Relaxed structures: amorphous In41Ga39Sn20 oxide

A learned potential made each cell by melting and quenching, and DFT then relaxed it at 0 K.

A cell of the glass, with its volume free (Ga15In15O61Sn8), relaxed in r2SCAN+rVV10:
99
Lattice="10.9224 0 0 0 10.9224 0 0 0 10.9224" pbc="T T T"
O 2.45 7.414 0.205
O 6.41 8.157 0.2
O 0.619 2.74 0.329
O 0.75 10.012 0.347
O 8.32 9.859 0.447
Ga 9.946 10.682 0.468
O 2.825 4.012 0.789
O 8.875 3.23 0.858
O 0.309 5.663 0.959
O 5.662 2.378 1.127
In 6.785 4.187 1.113
O 5.166 5.507 1.142
O 7.884 6.056 1.134
In 0.395 8 1.158
Sn 1.442 0.952 1.284
O 5.219 10.327 1.266
In 3.428 9.106 1.423
Sn 9.492 5.089 1.78
O 10.386 0.805 1.945
Ga 1.556 3.893 2.097
In 6.155 7.141 2.083
Ga 5.779 0.875 2.15
Ga 8.144 9.756 2.351
O 2.537 10.618 2.392
O 9.784 8.94 2.542
O 7.591 0.618 2.605
O 4.151 7.649 2.636
O 2.074 2.194 2.747
In 9.045 2.195 2.794
O 10.671 3.724 2.879
O 1.382 7.845 2.955
O 7.905 4.122 3.081
O 6.86 8.846 3.229
O 2.076 5.111 3.448
O 9.633 6.137 3.584
Ga 2.828 6.823 3.626
O 5.094 1.132 3.868
In 2.991 0.778 4.145
O 6.285 6.422 4.085
In 10.664 8.097 4.232
In 0.318 4.896 4.567
Sn 7.921 5.581 4.646
O 8.269 1.963 4.798
Ga 6.578 1.175 5.03
Ga 6.792 8.53 5.055
O 2.421 9.851 5.132
O 3.035 7.075 5.408
O 8.254 7.467 5.65
O 1.708 1.356 5.669
O 0.211 6.588 5.708
O 6.947 10.384 5.692
O 10.598 9.278 5.886
O 0.05 3.452 5.97
O 8.485 4.52 6.221
O 5.383 8.215 6.218
Ga 3.534 8.773 6.192
Ga 0.969 10.6 6.173
Sn 9.259 2.566 6.417
O 5.889 1.932 6.633
O 2.654 4.302 6.634
O 10.104 0.797 6.767
Ga 1.551 2.752 6.903
In 1.869 6.215 7.04
In 9.736 7.736 7.17
In 4.554 3.545 7.335
O 4.062 10.317 7.258
O 5.933 5.087 7.364
In 6.024 10.832 7.543
O 2.631 8.049 7.722
In 5.869 7.14 7.897
O 3.035 2.141 8.029
O 1.109 10.482 8.073
O 8.603 2.692 8.275
O 0.252 6.779 8.294
In 7.772 4.671 8.389
Ga 10.212 10.802 8.354
O 7.885 6.822 8.543
O 0.603 2.78 8.607
O 9.223 9.267 8.563
In 2.965 0.169 8.814
O 6.478 9.183 8.83
O 4.428 6.757 9.361
O 5.56 0.697 9.517
O 1.94 5.185 9.517
Ga 3.044 8.017 9.45
O 4.231 3.712 9.6
O 9.603 4.775 9.648
O 9.78 0.826 9.894
Sn 9.882 2.832 9.949
Sn 2.196 3.111 9.864
Ga 0.09 5.946 9.917
O 6.826 3.686 9.984
Sn 8.151 8.228 10.034
Ga 5.513 2.407 10.189
O 3.742 9.56 10.174
Ga 5.649 9.837 10.433
O 2.7 1.258 10.614
O 9.939 7.501 10.631
Sn 3.689 5.521 10.763

A cell of the glass, with its volume free (Ga15In15O61Sn8), relaxed in r2SCAN+rVV10:
99
Lattice="10.7555 0 0 0 10.7555 0 0 0 10.7555" pbc="T T T"
O 10.633 2.171 0.089
O 9.678 7.64 0.234
O 7.36 2.819 0.262
O 7.439 5.947 0.629
O 4.088 7.046 0.562
O 6.451 8.74 0.563
Ga 5.6 10.346 0.611
O 3.723 10.069 0.787
In 10.395 9.477 0.913
Ga 9.22 6.04 1.084
In 9.031 1.97 1.432
O 4.697 2.383 1.35
In 5.929 6.858 1.647
O 8.824 10.627 1.594
Ga 6.32 3.394 1.712
Ga 3.533 4.041 1.882
O 1.581 3.971 2.097
In 3.205 8.201 2.078
O 5.231 4.827 2.19
O 1.182 8.889 2.234
O 5.994 0.034 2.366
O 1.954 0.961 2.65
In 4.081 0.927 2.823
O 7.764 3.055 2.75
O 9.634 5.605 2.789
O 7.803 8.076 2.863
Ga 7.64 9.942 2.905
O 2.702 6.3 2.966
O 4.97 7.687 3.234
O 10.168 2.063 3.308
Sn 1.348 2.62 3.665
O 3.44 3.107 3.708
In 0.882 5.945 3.733
O 3.358 9.754 3.77
Sn 1.357 10.129 3.87
Ga 8.576 6.908 4.004
In 9.012 3.734 4.208
O 10.136 9.963 4.162
O 7.93 0.401 4.288
In 4.031 6.464 4.64
O 10.288 7.232 4.588
O 0.452 4.129 4.732
O 7.991 5.409 4.939
O 4.524 1.02 4.98
Ga 9.636 0.809 5.079
O 1.11 1.074 5.212
Ga 6.455 0.753 5.307
O 6.508 2.737 5.251
O 5.998 9.674 5.476
Ga 4.138 9.826 5.495
Sn 4.538 3.041 5.574
O 1.404 8.988 5.581
O 2.048 6.2 5.707
O 4.765 4.975 5.8
O 9.242 2.459 5.886
Sn 10.147 8.688 5.895
O 8.193 7.872 6.022
O 4.246 8.023 6.12
O 2.558 3.006 6.273
In 1.202 4.596 6.757
Ga 6.24 8.351 6.768
O 9.526 10.375 6.757
Ga 7.701 2.618 6.918
Sn 8.168 5.986 6.885
O 6.714 1.071 7.104
Sn 2.14 1.277 7.088
In 2.402 7.801 7.097
O 3.205 10.385 7.079
O 10.19 5.665 7.182
O 6.228 6.557 7.302
O 7.463 4.273 7.633
O 4.75 3.113 7.703
Ga 5.053 5.092 7.77
O 0.191 8.26 7.85
O 0.524 0.894 8.133
O 3.35 5.869 8.169
O 6.603 9.127 8.404
Ga 10.459 10.001 8.495
O 0.822 3.585 8.572
O 8.578 2.116 8.662
In 7.392 0.299 8.82
O 8.394 6.497 8.86
Ga 10.35 2.267 9.001
O 3.04 8.363 9.033
In 10.503 6.506 9.137
O 3.015 1.35 9.157
O 5.568 4.526 9.626
O 8.996 9.934 9.637
Sn 4.564 2.691 9.748
Sn 2.838 10.192 9.738
In 7.699 4.437 9.754
Ga 3.155 6.559 9.86
In 7.735 8.132 9.878
O 5.652 0.813 9.959
O 0.901 9.92 10.075
O 1.405 6.127 10.298
O 9.776 4.822 10.534
O 3.182 3.916 10.703
In 1.072 4.008 10.747

A cell of the glass, with its volume free (Ga15In15O61Sn8), relaxed in r2SCAN+rVV10:
99
Lattice="10.754 0 0 0 10.754 0 0 0 10.754" pbc="T T T"
O 7.184 10.327 0.073
Ga 10.164 2.067 0.282
O 7.451 5.205 0.285
Sn 10.631 6.871 0.282
O 4.269 9.233 0.527
O 4.069 1.457 0.648
Ga 7.549 3.389 0.574
O 1.504 5.687 0.737
In 9.085 9.723 0.812
Sn 4.577 3.496 0.946
O 1.811 10.365 1.096
O 6.09 7.712 1.251
O 4.399 5.418 1.434
O 9.03 2.857 1.619
O 0.125 8.363 1.693
Sn 2.497 1.347 1.834
O 0.654 2.08 1.775
O 9.638 6.055 1.867
In 7.47 6.406 1.938
O 6.292 3.197 2.012
Ga 2.819 6.05 2.038
Ga 4.779 8.482 2.316
O 9.452 0.168 2.516
O 3.139 3.176 2.451
O 2.856 7.944 2.469
Ga 1.536 9.256 2.491
O 8.292 8.418 2.612
Ga 9.844 7.501 3.018
O 5.74 10.011 3.073
Sn 9.939 2.049 3.256
O 2.977 0.318 3.509
In 7.8 10.18 3.672
O 7.513 5.501 3.798
O 2.413 5.724 3.834
O 4.8 7.419 3.923
In 6.701 3.388 4.056
O 8.085 1.531 4.249
O 0.84 9.357 4.184
Ga 4.752 0.215 4.265
O 10.227 3.843 4.33
In 3.422 3.875 4.353
O 4.899 2.12 4.547
O 0.703 1.66 4.697
O 10.08 6.989 4.706
Sn 2.953 7.361 4.944
O 5.233 4.542 5.058
Sn 1.845 0.076 5.294
Sn 9.004 5.327 5.312
In 6.007 6.446 5.269
O 3.342 9.323 5.328
O 8.778 9.529 5.381
Ga 10.498 8.636 5.748
Ga 0.486 3.294 5.848
O 7.946 3.661 5.753
O 5.822 0.149 5.857
O 2.26 3.802 6.069
O 1.366 7.525 6.247
In 8.277 1.556 6.341
O 7.777 6.621 6.315
O 3.886 6.353 6.434
O 3.272 0.894 6.513
Ga 5.007 1.846 6.454
O 0.539 10.173 6.643
O 5.767 8.229 6.656
O 10.428 4.962 6.812
In 7.797 8.737 7.061
In 4.397 9.842 7.145
O 10.21 2.211 7.179
Ga 3.382 4.767 7.391
O 6.619 2.227 7.509
O 9.801 8.012 7.48
O 4.298 3.102 7.713
O 8.389 0.01 7.863
Sn 0.552 6.721 7.909
Ga 4.945 7.191 8.071
O 7.686 4.725 8.321
In 10.682 0.321 8.363
In 9.539 3.803 8.493
Ga 6.042 3.873 8.451
O 1.956 5.348 8.473
O 4.938 5.413 8.519
O 3.644 8.423 8.493
O 5.073 0.267 8.788
O 1.982 0.309 9.065
O 6.479 7.939 9.091
In 7.022 0.967 9.285
In 3.551 1.641 9.261
O 10.112 5.751 9.384
In 7.914 6.439 9.415
O 1.027 7.871 9.645
O 0.344 3.177 9.835
O 8.504 2.452 9.901
Ga 1.649 4.455 10.095
In 2.554 9.299 10.075
O 5.942 3 10.152
O 3.175 3.514 10.195
O 10.13 0.325 10.347
O 8.939 7.892 10.544
Ga 5.962 8.957 10.606

A cell of the glass, with its volume free (Ga15In15O61Sn8), relaxed in r2SCAN+rVV10:
99
Lattice="10.7492 0 0 0 10.7492 0 0 0 10.7492" pbc="T T T"
Sn 9.003 0.124 0.126
Ga 3.672 8.239 0.172
In 5.837 0.732 0.336
In 5.663 5.477 0.428
O 7.254 9.86 0.523
O 1.764 8.418 0.703
Ga 2.968 2.806 0.844
O 10.017 9.234 0.813
O 3.851 1.197 0.909
O 3.917 6.531 0.89
O 9.265 3.979 1.085
O 7.035 7.099 1.083
O 9.875 6.478 1.205
Sn 0.372 4.802 1.41
O 4.682 9.402 1.44
O 4.171 4.059 1.568
O 1.57 0.188 1.699
O 1.302 3.031 1.67
O 9.232 1.055 1.89
O 6.66 4.611 2.084
Sn 8.375 5.604 2.231
O 6.318 1.454 2.287
Sn 0.69 9.093 2.337
Ga 3.554 5.629 2.629
O 1.713 5.847 2.644
In 6.21 8.433 2.636
Sn 3.589 10.711 2.573
In 0.241 1.55 2.838
Ga 7.854 0.887 3.147
In 5.399 3.205 3.165
O 10.026 4.856 3.314
O 4.751 6.933 3.535
O 2.432 9.308 3.487
O 3.992 1.621 3.638
O 7.727 6.903 3.65
O 10.637 7.681 3.613
O 7.569 9.852 3.674
O 10.471 10.214 3.826
Ga 0.506 6.018 4.068
O 5.02 9.555 4.144
O 3.68 4.463 4.152
O 8.514 2.16 4.265
In 8.976 8.57 4.54
O 1.311 1.615 4.562
O 6.423 4.118 4.821
In 6.133 6.165 5.032
In 3.589 8.232 4.962
Ga 3.047 1.818 5.2
In 1.119 10.383 5.447
O 1.2 5.562 5.686
Ga 6.134 9.61 5.654
Sn 7.849 3.141 5.838
O 7.098 8.031 5.815
Ga 3.002 4.802 5.897
O 1.787 8.414 5.89
O 3.115 0.16 6.017
O 4.112 6.332 6.181
O 8.898 4.796 6.365
O 6.231 0.416 6.489
O 3.504 3.042 6.493
O 9.675 8.159 6.499
O 4.712 8.813 6.904
O 8.623 1.727 7.032
O 0.823 2.581 7.145
O 10.641 10.634 7.069
O 6.494 2.944 7.431
In 0.017 4.468 7.359
O 6.469 5.996 7.356
In 8.465 6.674 7.392
In 1.25 7.354 7.475
O 2.172 4.75 7.798
In 4.066 10.639 7.904
Ga 7.09 1.086 8.013
Sn 4.751 7.112 8.008
Ga 9.663 9.315 7.991
Ga 2.475 2.762 8.112
Sn 10.252 1.506 8.164
O 10.417 6.272 8.312
Ga 6.156 4.413 8.359
O 2.437 1.006 8.663
O 2.886 7.1 8.838
O 8.566 10.605 8.793
O 0.505 8.847 8.922
O 9.787 3.342 8.977
O 5.596 0.72 9.057
O 4.68 5.236 9.144
O 8.55 7.927 9.143
Ga 2.727 5.288 9.532
O 5.524 7.816 9.713
O 3.475 9.58 9.68
O 2.843 3.416 9.878
O 7.172 4.643 9.883
O 10.708 0.879 10.043
In 1.668 10.415 10.189
O 7.736 1.73 10.329
Ga 8.509 3.41 10.292
In 10.693 7.426 10.343
Ga 7.2 8.239 10.345
O 1.192 5.607 10.527
